Relaxed structures: Fm-3m LiF(100) on Cmcm AgCuS(010)

4 cells of LiF(100) on 1 of AgCuS(010), with [001] along [100]; the film is strained by +2.3% and −0.8% in the plane and −0.2% along its normal. The learned potential PET-MAD placed the film on the substrate, for up to three pairs of terminations. DFT then relaxed up to 6 Å on each side of the interface, with the rest of the substrate held and the rest of the film rigid, and the same atoms of each slab alone.

The interface (14 Ag, 14 Cu, 36 F, 36 Li and 14 S atoms), relaxed in r2SCAN+rVV10:
114
Lattice="3.9339 0 0 0 8.1124 0 0 0 56" pbc="T T F"
S 0.013 6.081 7.357
Cu 1.98 6.078 8.414
Ag 0.013 4.114 8.777
Ag 0.008 8.044 8.782
Cu 1.973 2.011 9.308
S 0.005 2.028 10.063
S 1.974 6.084 10.759
Cu 0.008 6.078 11.838
Ag 1.974 4.082 12.161
Ag 1.966 8.078 12.175
Cu 3.933 2.024 12.386
S 1.967 2.028 13.479
S 0 6.084 14.116
Cu 1.967 6.084 15.201
Ag 0 0 15.477
Ag 0 4.056 15.477
Cu 1.967 2.028 15.753
S 0 2.028 16.838
S 1.967 6.084 17.475
Cu 0 6.084 18.56
Ag 1.967 0 18.836
Ag 1.967 4.056 18.836
Cu 0 2.028 19.112
S 1.967 2.028 20.198
S 0 6.084 20.834
Cu 1.967 6.084 21.919
Ag 0 0 22.195
Ag 0 4.056 22.195
Cu 1.967 2.028 22.472
S 0 2.028 23.557
S 1.967 6.084 24.193
Cu 0 6.069 25.273
Ag 1.963 0.018 25.516
Ag 1.963 4.006 25.463
Cu 3.929 2.02 25.84
S 1.961 2.028 26.895
S 3.918 6.058 27.591
Cu 1.951 6.118 28.379
Ag 3.919 0.004 28.901
Ag 3.921 4.024 28.916
Cu 1.952 2.012 29.226
S 3.919 2.009 30.225
F 3.905 4.061 32.749
F 1.938 6.062 32.69
F 3.905 8.061 32.75
F 1.939 2.005 32.819
Li 3.906 2.005 32.802
Li 1.938 4.019 32.809
Li 3.905 6.061 32.808
Li 1.939 8.102 32.811
Li 3.903 4.032 34.74
Li 1.936 6.06 34.736
F 3.904 6.062 34.747
Li 3.905 8.086 34.739
Li 1.938 2.003 34.752
F 3.905 2.006 34.764
F 1.938 4.048 34.753
F 1.938 8.075 34.754
F 1.937 2.006 36.734
Li 3.903 2.004 36.731
Li 1.936 4.035 36.731
F 3.904 4.036 36.732
F 1.937 6.062 36.732
Li 3.904 6.06 36.729
Li 1.937 8.085 36.731
F 3.904 8.088 36.732
Li 1.937 2.005 38.712
F 3.904 2.005 38.712
F 1.937 4.033 38.712
Li 3.904 4.033 38.712
Li 1.937 6.061 38.712
F 3.904 6.061 38.712
F 1.937 8.09 38.712
Li 3.904 8.09 38.712
F 1.937 2.005 40.691
Li 3.904 2.005 40.691
Li 1.937 4.033 40.691
F 3.904 4.033 40.691
F 1.937 6.061 40.691
Li 3.904 6.061 40.691
Li 1.937 8.09 40.691
F 3.904 8.09 40.691
Li 1.937 2.005 42.67
F 3.904 2.005 42.67
F 1.937 4.033 42.67
Li 3.904 4.033 42.67
Li 1.937 6.061 42.67
F 3.904 6.061 42.67
F 1.937 8.09 42.67
Li 3.904 8.09 42.67
F 1.937 2.005 44.649
Li 3.904 2.005 44.649
Li 1.937 4.033 44.649
F 3.904 4.033 44.649
F 1.937 6.061 44.649
Li 3.904 6.061 44.649
Li 1.937 8.09 44.649
F 3.904 8.09 44.649
Li 1.941 2.007 46.642
F 3.906 2.005 46.63
F 1.939 4.033 46.63
Li 3.908 4.036 46.642
Li 1.941 6.064 46.642
F 3.906 6.061 46.63
F 1.939 8.089 46.63
Li 3.908 8.092 46.642
F 1.94 2.005 48.65
Li 3.907 2.004 48.569
Li 1.94 4.032 48.569
F 3.907 4.034 48.65
F 1.94 6.062 48.65
Li 3.907 6.06 48.569
Li 1.94 8.088 48.569
F 3.907 8.09 48.65

The strained slab of Fm-3m LiF(100) alone (36 F and 36 Li atoms), relaxed in r2SCAN+rVV10:
72
Lattice="3.9339 0 0 0 8.1124 0 0 0 30.24" pbc="T T F"
F 1.937 2.005 7.176
Li 3.904 2 7.236
Li 1.937 4.029 7.237
F 3.903 4.033 7.176
F 1.936 6.061 7.176
Li 3.904 6.054 7.236
Li 1.937 8.087 7.235
F 3.903 8.09 7.176
Li 1.936 2.003 9.169
F 3.903 2.005 9.181
F 1.936 4.033 9.181
Li 3.902 4.031 9.168
Li 1.935 6.062 9.167
F 3.903 6.061 9.18
F 1.936 8.089 9.18
Li 3.902 8.088 9.168
F 1.935 2.006 11.16
Li 3.902 2.003 11.161
Li 1.935 4.032 11.16
F 3.902 4.034 11.16
F 1.935 6.062 11.16
Li 3.902 6.059 11.161
Li 1.935 8.087 11.161
F 3.902 8.09 11.16
Li 1.935 2.006 13.143
F 3.902 2.006 13.143
F 1.935 4.035 13.143
Li 3.902 4.035 13.143
Li 1.935 6.063 13.143
F 3.902 6.063 13.143
F 1.935 8.091 13.143
Li 3.902 8.091 13.143
F 1.935 2.006 15.122
Li 3.902 2.006 15.122
Li 1.935 4.035 15.122
F 3.902 4.035 15.122
F 1.935 6.063 15.122
Li 3.902 6.063 15.122
Li 1.935 8.091 15.122
F 3.902 8.091 15.122
Li 1.935 2.006 17.101
F 3.902 2.006 17.101
F 1.935 4.035 17.101
Li 3.902 4.035 17.101
Li 1.935 6.063 17.101
F 3.902 6.063 17.101
F 1.935 8.091 17.101
Li 3.902 8.091 17.101
F 1.935 2.006 19.08
Li 3.902 2.006 19.08
Li 1.935 4.035 19.08
F 3.902 4.035 19.08
F 1.935 6.063 19.08
Li 3.902 6.063 19.08
Li 1.935 8.091 19.08
F 3.902 8.091 19.08
Li 1.939 2.009 21.072
F 3.903 2.006 21.061
F 1.936 4.034 21.061
Li 3.906 4.037 21.072
Li 1.939 6.065 21.072
F 3.903 6.062 21.061
F 1.936 8.09 21.061
Li 3.906 8.093 21.072
Li 3.904 2.005 22.999
Li 1.937 4.033 22.999
Li 3.904 6.061 22.999
Li 1.937 8.089 22.999
F 1.938 2.006 23.08
F 3.904 4.035 23.08
F 1.938 6.063 23.08
F 3.904 8.091 23.08
